Relaxed structures: W(110) on ZrO2(111) (baddeleyite structure)

The metal film is strained to fit the substrate, and the learned potential PET-MAD placed it. DFT then relaxed the substrate's upper half and the film's two nearest planes, with the rest of the film rigid.

The substrate's slab alone (24 O and 12 Zr atoms), relaxed in r2SCAN+rVV10:
36
Lattice="7.3281 0 0 -3.1438 6.7435 0 0 0 27.3478" pbc="T T F"
O 3.321 3.567 5.5
O -1.075 2.902 5.769
O 1.007 5.459 5.839
O -2.502 6.27 6.024
Zr 2.987 5.273 6.437
Zr -0.751 4.881 6.503
Zr 4.346 2.312 6.693
Zr 0.361 1.599 6.773
O 5.783 0.697 7.093
O 2.431 1.574 7.156
O 4.626 4.117 7.619
O 0.308 3.471 7.751
O -0.534 5.826 8.326
O 2.45 5.175 8.499
O 0.43 0.945 8.73
O 4.364 1.859 8.908
Zr 2.452 0.881 9.282
Zr 5.877 0.402 9.359
Zr 0.571 4.445 9.516
Zr 3.999 3.961 9.652
O 2.143 2.976 9.977
O -1.299 3.893 10.163
O 0.857 6.41 10.381
O 3.842 5.771 10.563
O 6.141 1.373 11.14
O 1.826 0.728 11.265
O 4.034 3.286 11.754
O 0.686 4.139 11.779
Zr -1.218 3.243 12.12
Zr 2.118 2.526 12.192
Zr 0.332 6.31 12.443
Zr 4.063 6.711 12.382
O -1.498 5.314 12.862
O 2.309 6.122 13.049
O 0.211 1.943 13.122
O 3.146 1.273 13.381

The strained film alone (28 W atoms), relaxed in r2SCAN+rVV10:
28
Lattice="7.3281 0 0 -3.1438 6.7435 0 0 0 27.3478" pbc="T T F"
W 0.238 0.178 15.73
W 2.929 1.141 15.73
W 5.621 2.104 15.73
W 0.984 3.068 15.73
W 3.675 4.031 15.73
W -0.961 4.994 15.73
W 1.73 5.958 15.73
W 5.248 0.66 17.884
W 0.611 1.623 17.884
W 3.303 2.586 17.884
W -1.334 3.55 17.884
W 1.357 4.513 17.884
W 4.049 5.477 17.884
W -0.588 6.44 17.884
W 0.239 0.179 20.133
W 2.93 1.142 20.133
W 5.622 2.106 20.133
W 0.985 3.069 20.133
W 3.677 4.032 20.133
W -0.96 4.996 20.133
W 1.732 5.959 20.133
W 5.249 0.661 22.368
W 0.612 1.624 22.368
W 3.303 2.587 22.368
W -1.333 3.551 22.368
W 1.358 4.514 22.368
W 4.05 5.477 22.368
W -0.587 6.441 22.368
